Relaxed structures: Pt(111) on SiO2(0001) (quartz structure)

The metal film is strained to fit the substrate, and the learned potential PET-MAD placed it. DFT then relaxed the substrate's upper half and the film's two nearest planes, with the rest of the film rigid.

The strained film alone (52 Pt atoms), relaxed in r2SCAN+rVV10:
52
Lattice="-4.8728 8.4399 0 -9.7456 0 0 0 0 34.7987" pbc="T T F"
Pt -4.273 5.503 22.248
Pt -6.15 7.451 22.249
Pt -5.774 0.309 22.256
Pt -3.149 0.959 22.251
Pt -10.274 1.609 22.256
Pt -7.647 2.256 22.259
Pt -5.021 2.905 22.254
Pt -2.398 3.556 22.257
Pt -9.52 4.203 22.251
Pt -6.895 4.85 22.253
Pt -11.393 6.152 22.26
Pt -8.77 6.8 22.256
Pt -13.269 8.102 22.251
Pt -1.252 0.411 24.632
Pt -8.374 1.061 24.635
Pt -5.749 1.712 24.634
Pt -3.126 2.359 24.633
Pt -10.247 3.009 24.634
Pt -7.624 3.659 24.634
Pt -4.999 4.309 24.63
Pt -12.121 4.958 24.636
Pt -9.498 5.606 24.634
Pt -6.874 6.255 24.631
Pt -4.25 6.905 24.629
Pt -11.372 7.555 24.636
Pt -8.749 8.203 24.631
Pt -6.461 0.51 26.984
Pt -3.837 1.16 26.984
Pt -1.213 1.809 26.984
Pt -8.335 2.458 26.984
Pt -5.711 3.107 26.984
Pt -3.088 3.756 26.984
Pt -10.209 4.406 26.984
Pt -7.586 5.055 26.984
Pt -4.962 5.704 26.984
Pt -12.084 6.353 26.984
Pt -9.46 7.003 26.984
Pt -6.836 7.652 26.984
Pt -13.958 8.301 26.984
Pt -4.962 0.078 29.251
Pt -2.338 0.727 29.251
Pt -9.46 1.376 29.251
Pt -6.836 2.025 29.251
Pt -4.212 2.675 29.251
Pt -11.334 3.324 29.251
Pt -8.71 3.973 29.251
Pt -6.086 4.622 29.251
Pt -3.462 5.271 29.251
Pt -10.584 5.921 29.251
Pt -7.96 6.57 29.251
Pt -5.337 7.219 29.251
Pt -12.458 7.868 29.251

The substrate's slab alone (72 O and 36 Si atoms), relaxed in r2SCAN+rVV10:
108
Lattice="-4.8728 8.4399 0 -9.7456 0 0 0 0 34.7987" pbc="T T F"
O -9.951 3.939 5.5
O -5.078 3.939 5.5
O -12.387 8.159 5.5
O -7.515 8.159 5.5
O -7.899 2.287 5.584
O -3.026 2.287 5.584
O -10.335 6.507 5.584
O -5.462 6.507 5.584
O -9.962 0.677 5.731
O -5.089 0.677 5.731
O -12.398 4.896 5.731
O -7.525 4.896 5.731
Si -8.489 3.673 6.125
Si -3.616 3.673 6.125
Si -10.925 7.893 6.125
Si -6.052 7.893 6.125
Si -8.427 0.877 6.151
Si -3.554 0.877 6.151
Si -10.864 5.097 6.151
Si -5.991 5.097 6.151
O -8.633 3.557 7.738
O -3.76 3.557 7.738
O -11.069 7.777 7.738
O -6.196 7.777 7.738
O -8.295 0.825 7.778
O -3.422 0.825 7.778
O -10.732 5.045 7.778
O -5.859 5.045 7.778
Si -9.812 4.088 8.711
Si -4.939 4.088 8.711
Si -12.248 8.308 8.711
Si -7.375 8.308 8.711
O -10.775 2.926 9.27
O -5.902 2.926 9.27
O -13.211 7.146 9.27
O -8.338 7.146 9.27
O -6.67 0.557 9.984
O -1.797 0.557 9.984
O -9.106 4.777 9.984
O -4.233 4.777 9.984
Si -6.011 1.922 10.525
Si -1.138 1.922 10.525
Si -8.447 6.142 10.525
Si -3.575 6.142 10.525
O -9.405 1.703 11.128
O -4.532 1.703 11.128
O -11.841 5.923 11.128
O -6.968 5.923 11.128
O -6.96 2.487 11.707
O -2.087 2.487 11.707
O -9.397 6.707 11.707
O -4.524 6.707 11.707
Si -8.44 2.261 12.306
Si -3.567 2.261 12.306
Si -10.877 6.481 12.306
Si -6.004 6.481 12.306
O -8.932 3.669 12.927
O -4.059 3.669 12.927
O -11.368 7.889 12.927
O -6.495 7.889 12.927
O -8.433 1.137 13.473
O -3.561 1.137 13.473
O -10.87 5.357 13.473
O -5.997 5.357 13.473
Si -9.93 4.202 14.089
Si -5.057 4.202 14.089
Si -12.366 8.422 14.089
Si -7.493 8.422 14.089
O -10.777 2.94 14.622
O -5.905 2.94 14.622
O -13.214 7.16 14.622
O -8.341 7.16 14.622
O -6.703 0.588 15.357
O -1.831 0.588 15.357
O -9.14 4.808 15.357
O -4.267 4.808 15.357
Si -6.163 2.003 15.905
Si -1.29 2.003 15.905
Si -8.599 6.223 15.905
Si -3.727 6.223 15.905
O -9.749 1.682 16.839
O -4.877 1.682 16.839
O -12.186 5.902 16.839
O -7.313 5.902 16.839
O -7.207 2.772 16.874
O -2.334 2.772 16.874
O -9.643 6.992 16.874
O -4.77 6.992 16.874
Si -9.64 1.602 18.464
Si -4.767 1.602 18.464
Si -7.186 2.949 18.487
Si -2.313 2.949 18.487
Si -12.076 5.822 18.464
Si -7.203 5.822 18.464
Si -9.622 7.169 18.487
Si -4.75 7.169 18.487
O -9.046 0.174 18.89
O -4.173 0.174 18.89
O -11.482 4.394 18.89
O -6.609 4.394 18.89
O -8.683 2.767 19.025
O -3.81 2.767 19.025
O -11.119 6.987 19.025
O -6.246 6.987 19.025
O -6.226 1.815 19.114
O -1.353 1.815 19.114
O -8.663 6.034 19.114
O -3.79 6.034 19.114

The strained film alone (52 Pt atoms), relaxed in r2SCAN+rVV10:
52
Lattice="-4.8728 8.4399 0 -9.7456 0 0 0 0 34.7987" pbc="T T F"
Pt -5.427 0.188 21.169
Pt -2.803 0.838 21.169
Pt -9.925 1.487 21.169
Pt -7.301 2.136 21.169
Pt -4.677 2.785 21.169
Pt -2.054 3.434 21.169
Pt -9.175 4.084 21.169
Pt -6.552 4.733 21.169
Pt -3.928 5.382 21.169
Pt -11.05 6.031 21.169
Pt -8.426 6.681 21.169
Pt -5.802 7.33 21.169
Pt -12.924 7.979 21.169
Pt -1.301 0.407 23.524
Pt -8.423 1.056 23.524
Pt -5.799 1.705 23.524
Pt -3.175 2.355 23.524
Pt -10.297 3.004 23.524
Pt -7.673 3.653 23.524
Pt -5.05 4.302 23.524
Pt -12.171 4.952 23.524
Pt -9.547 5.601 23.524
Pt -6.924 6.25 23.524
Pt -4.3 6.899 23.524
Pt -11.422 7.548 23.524
Pt -8.798 8.198 23.524
Pt -6.921 0.626 25.855
Pt -4.298 1.275 25.855
Pt -1.674 1.924 25.855
Pt -8.796 2.573 25.855
Pt -6.172 3.223 25.855
Pt -3.548 3.872 25.855
Pt -10.67 4.521 25.855
Pt -8.046 5.17 25.855
Pt -5.422 5.819 25.855
Pt -12.544 6.469 25.855
Pt -9.92 7.118 25.855
Pt -7.296 7.767 25.855
Pt -14.418 8.416 25.855
Pt -5.422 0.193 28.121
Pt -2.798 0.842 28.121
Pt -9.92 1.491 28.121
Pt -7.296 2.14 28.121
Pt -4.672 2.79 28.121
Pt -2.049 3.439 28.121
Pt -9.17 4.088 28.121
Pt -6.547 4.737 28.121
Pt -3.923 5.387 28.121
Pt -11.044 6.036 28.121
Pt -8.421 6.685 28.121
Pt -5.797 7.334 28.121
Pt -12.919 7.983 28.121
